Relaxed structures from a DFT study of rutile TiO2; (111) film strained 25% of the way to the lattice of IrO2

They can include metastable forms, forms that only their symmetry keeps from distorting, and reference structures, such as a clean host or a free molecule. Many lattices were held, and may come from another functional. Learned potentials proposed many of the starting structures, and made any amorphous part.

A crystal, started in the rutile structure (TiO2), relaxed in PBEsol while clamped as a (111) film:
{"group": "Cm", "cell": {"a": 6.5, "b": 6.453, "c": 2.948, "beta": 90.34}, "sites": [["O", "2a", 0.1898, 0.5, 0.9786], ["O", "2a", 0.2985, 0, 0.9764], ["O", "4b", 0.4941, 0.3045, 0.4774], ["Ti", "2a", 0.4915, 0.5, 0.9807], ["Ti", "2a", 0.4922, 0, 0.4867]]}

A crystal, started in the rutile structure (TiO2), relaxed in PBEsol while clamped as a (111) film:
{"group": "C2/m", "cell": {"a": 13.441, "b": 6.453, "c": 6.511, "beta": 118.71}, "sites": [["O", "4g", 0, 0.1955, 0], ["O", "4h", 0, 0.3045, 0.5], ["O", "4i", 0.1243, 0, 0.8204], ["O", "4i", 0.1248, 0.5, 0.9286], ["O", "4i", 0.1249, 0.5, 0.3196], ["O", "4i", 0.1254, 0, 0.4306], ["O", "8j", 0.25, 0.3045, 0.75], ["Ti", "2b", 0, 0.5, 0], ["Ti", "2c", 0, 0, 0.5], ["Ti", "4i", 0.125, 0, 0.1355], ["Ti", "4i", 0.125, 0.5, 0.6144], ["Ti", "4i", 0.25, 0.5, 0.2355]]}

A crystal, started in the rutile structure (TiO2), relaxed in r2SCAN+rVV10 while clamped as a (111) film:
{"group": "C2/m", "cell": {"a": 13.47, "b": 6.444, "c": 6.492, "beta": 118.5}, "sites": [["O", "4g", 0, 0.1956, 0], ["O", "4h", 0, 0.3044, 0.5], ["O", "4i", 0.1245, 0, 0.8207], ["O", "4i", 0.1248, 0.5, 0.32], ["O", "4i", 0.1251, 0.5, 0.929], ["O", "4i", 0.1253, 0, 0.43], ["O", "8j", 0.25, 0.3044, 0.7499], ["Ti", "2b", 0, 0.5, 0], ["Ti", "2c", 0, 0, 0.5], ["Ti", "4i", 0.125, 0, 0.1313], ["Ti", "4i", 0.125, 0.5, 0.6187], ["Ti", "4i", 0.25, 0.5, 0.241]]}

A crystal, started in the rutile structure (TiO2), relaxed in LDA while clamped as a (111) film:
{"group": "C2/m", "cell": {"a": 6.443, "b": 6.397, "c": 2.929, "beta": 90.38}, "sites": [["O", "4g", 0, 0.3041, 0], ["O", "4i", 0.1961, 0, 0.5015], ["Ti", "2a", 0, 0, 0], ["Ti", "2d", 0, 0.5, 0.5]]}
